Relaxed structures from a DFT study of the gas-phase reaction CoCp(CO) + Si(OH)(OSiH3)3 → CoH(OSi(OSiH3)3)Cp(CO); second reactant: a molecular model of a lone silanol, surface modeled: silica

They can include metastable forms and fragments. Learned potentials proposed many of the starting structures.

A free molecule (6 C, 1 Co, 15 H, 5 O and 4 Si atoms, singlet), relaxed in ωB97X-D3(BJ):
31
pbc="F F F"
Co 1.69 -0.085 -0.374
C 2.521 0.501 1.431
H 2.681 1.543 1.705
C 3.424 -0.325 0.705
H 4.416 -0.035 0.357
C 2.824 -1.63 0.561
H 3.266 -2.485 0.051
C 1.542 -1.573 1.133
H 0.785 -2.355 1.102
C 1.333 -0.248 1.652
H 0.428 0.11 2.14
C 2.33 -0.025 -2.041
O 2.696 0.056 -3.11
H 1.513 1.328 -0.588
O -0.01 -0.4 -1.117
Si -1.381 -0.168 -0.352
O -2.604 -0.22 -1.436
Si -2.528 -0.375 -3.068
H -1.739 0.729 -3.674
H -1.926 -1.675 -3.461
H -3.919 -0.311 -3.587
O -1.473 1.26 0.458
Si -0.919 2.777 0.212
H -1.999 3.744 0.536
H -0.487 2.977 -1.196
H 0.235 3.044 1.113
O -1.678 -1.294 0.805
Si -2.56 -1.222 2.184
H -2.797 -2.611 2.651
H -1.803 -0.493 3.239
H -3.86 -0.54 1.967

The reactants' complex (6 C, 1 Co, 15 H, 5 O and 4 Si atoms, triplet), relaxed in ωB97X-D3(BJ):
31
pbc="F F F"
Co -0.503 -0.235 1.979
C 1.516 0.244 2.973
H 1.693 1.101 3.622
C 1.112 -1.058 3.393
H 0.915 -1.367 4.42
C 0.99 -1.875 2.242
H 0.718 -2.931 2.233
C 1.324 -1.085 1.097
H 1.409 -1.453 0.074
C 1.649 0.226 1.561
H 1.963 1.063 0.936
C -1.686 0.415 3.227
O -2.306 0.796 4.109
O -1.128 1.297 0.268
H -0.809 2.165 0.531
Si -0.823 0.76 -1.253
O -1.739 1.575 -2.31
Si -1.501 2.068 -3.864
H -2.827 2.247 -4.499
H -0.719 1.043 -4.604
H -0.757 3.352 -3.878
O -1.224 -0.804 -1.243
Si -1.675 -1.925 -0.13
H -3.003 -2.452 -0.532
H -1.874 -1.316 1.231
H -0.697 -3.03 -0.078
O 0.727 0.979 -1.656
Si 2.026 0.214 -2.314
H 2.292 0.801 -3.651
H 3.198 0.421 -1.432
H 1.74 -1.235 -2.455
